Relaxed structures: Ge/Si0.34375Ge0.53125Sn0.125 on Si0.1875Ge0.8125(110)

Each layer is strained to the substrate's lattice, and an alloy is one quasirandom cell.

Bulk Ge, strained in its (110) plane (Ge), relaxed in r2SCAN+rVV10:
{"group": "Imma", "cell": {"a": 3.966, "b": 4.009, "c": 5.609}, "sites": [["Ge", "4e", 0, 0.25, 0.6243]]}

Bulk Si0.34375Ge0.53125Sn0.125, strained in its (110) plane (17 Ge, 11 Si and 4 Sn atoms), relaxed in r2SCAN+rVV10:
32
Lattice="7.9323 0 0 0 11.218 0 0 0 8.089" pbc="T T T"
Ge 1.985 4.294 0.905
Si 4.019 5.539 0.872
Si 1.963 9.937 0.908
Si 5.925 4.164 0.995
Ge 7.855 5.642 0.975
Si 5.978 9.82 1.003
Ge 4.005 11.176 0.986
Si 7.901 11.198 0.968
Si 7.805 7.047 2.919
Ge 4.075 1.288 3.037
Ge 7.822 1.326 2.985
Sn 2.003 2.803 3.015
Si 5.923 2.787 2.98
Sn 4.073 6.921 3.004
Sn 1.899 8.524 2.995
Si 6.027 8.523 2.984
Ge 7.896 0.03 5.093
Ge 5.895 4.058 5.051
Sn 7.889 5.684 5.068
Ge 5.943 9.785 5.063
Si 4.012 11.215 5.079
Ge 2.044 4.199 5.172
Ge 4.015 5.568 5.207
Ge 2.003 9.907 5.167
Ge 3.997 1.363 7.075
Ge 7.905 1.386 7.12
Ge 1.981 2.759 7.107
Ge 5.952 2.786 7.121
Si 4.004 7.008 7.128
Ge 2.006 8.422 7.138
Ge 5.937 8.433 7.13
Si 7.91 7.112 7.173

A superlattice of the two layers (98 Ge, 22 Si and 8 Sn atoms), relaxed in r2SCAN:
128
Lattice="7.9323 0 0 0 11.218 0 0 0 32.2146" pbc="T T T"
Ge 3.963 0.003 1.009
Ge 1.995 4.212 0.999
Ge 5.95 4.237 0.97
Ge 0.014 5.646 0.98
Ge 3.965 5.65 0.986
Ge 2.003 9.794 1.025
Ge 5.939 9.82 1.008
Ge 0.012 11.199 0.998
Ge 0.006 1.405 2.99
Ge 3.969 1.424 2.995
Ge 1.982 2.83 3.01
Ge 5.959 2.83 2.981
Ge 0.005 7.002 3.015
Ge 3.97 7.01 3.015
Ge 1.986 8.415 3.029
Ge 5.955 8.417 3.008
Ge 0.001 0.018 5.007
Ge 3.971 0.02 5.002
Ge 1.983 4.209 5.02
Ge 5.954 4.204 5.008
Ge 0.001 5.618 5.021
Ge 3.97 5.613 5.015
Ge 1.986 9.825 5.017
Ge 5.952 9.821 5.008
Ge 0 1.403 7.02
Ge 3.968 1.404 7.017
Ge 1.984 2.813 7.019
Ge 5.951 2.814 7.019
Ge -0.001 7.018 7.02
Ge 3.969 7.014 7.016
Ge 1.985 8.429 7.02
Ge 5.949 8.43 7.02
Ge 3.968 0.013 9.026
Ge 7.93 0.012 9.03
Ge 1.981 4.211 9.017
Ge 5.95 4.206 9.03
Ge 3.967 5.618 9.02
Ge 7.93 5.622 9.023
Ge 1.983 9.822 9.024
Ge 5.948 9.818 9.032
Ge -0.001 1.402 11.041
Ge 3.963 1.405 11.035
Ge 1.981 2.817 11.018
Ge 5.948 2.818 11.047
Ge 3.963 7.012 11.023
Ge 7.931 7.018 11.027
Ge 1.984 8.425 11.023
Ge 5.945 8.425 11.041
Ge 3.957 0.017 13.048
Ge 1.98 4.203 13.022
Ge 0.003 5.626 13.03
Ge 3.957 5.634 13.035
Ge 1.986 9.798 13.039
Ge 5.939 9.823 13.049
Ge 0.002 11.216 13.046
Ge 5.946 4.226 13.052
Ge 1.96 2.801 15.019
Ge 7.91 7.016 15.036
Ge 3.979 1.423 15.052
Ge 7.909 1.387 15.058
Ge 5.96 2.826 15.058
Ge 3.983 7.008 15.06
Ge 1.976 8.43 15.071
Ge 5.951 8.443 15.069
Ge 1.976 4.285 16.944
Si 4.022 5.504 16.923
Si 1.946 9.953 16.92
Si 7.891 -0.001 17.01
Ge 7.841 5.609 17.033
Si 5.987 9.815 17.037
Ge 4.006 11.18 17.014
Si 5.924 4.132 17.063
Si 7.8 7.053 18.944
Ge 7.816 1.32 19.036
Sn 2.005 2.783 19.048
Si 5.914 2.767 19.039
Sn 4.071 6.918 19.031
Sn 1.899 8.525 19.004
Si 6.021 8.525 19.018
Ge 4.073 1.263 19.085
Ge 7.897 0.014 21.131
Ge 5.892 4.057 21.091
Sn 7.887 5.683 21.092
Ge 5.941 9.774 21.101
Si 4.009 11.198 21.123
Ge 2.043 4.194 21.2
Ge 4.012 5.568 21.24
Ge 2.003 9.889 21.195
Ge 3.995 1.357 23.109
Ge 1.979 2.755 23.141
Ge 7.904 1.377 23.153
Ge 5.951 2.78 23.154
Si 4.002 6.999 23.166
Si 7.908 7.099 23.206
Ge 2.003 8.409 23.17
Ge 5.937 8.422 23.164
Ge 1.988 4.285 25.036
Si 4.02 5.534 24.999
Si 1.961 9.923 25.03
Si 5.924 4.158 25.111
Ge 7.856 5.632 25.098
Si 5.978 9.813 25.119
Ge 4.001 11.166 25.105
Si 7.902 11.187 25.085
Si 7.804 7.037 27.042
Ge 7.822 1.322 27.094
Si 5.924 2.778 27.084
Sn 4.075 6.916 27.133
Sn 1.897 8.514 27.123
Si 6.03 8.516 27.094
Ge 4.077 1.281 27.152
Sn 2.004 2.798 27.152
Ge 7.894 0.036 29.2
Ge 5.899 4.034 29.155
Sn 7.881 5.675 29.194
Ge 5.953 9.774 29.168
Si 4.021 11.203 29.187
Ge 2.046 4.203 29.31
Ge 4.028 5.549 29.332
Ge 2.002 9.92 29.286
Ge 3.986 1.34 31.182
Ge 7.926 1.394 31.223
Ge 2.002 2.764 31.248
Ge 5.942 2.77 31.225
Si 3.99 7.01 31.231
Ge 2.014 8.408 31.226
Ge 5.937 8.413 31.224
Si 7.929 7.106 31.299
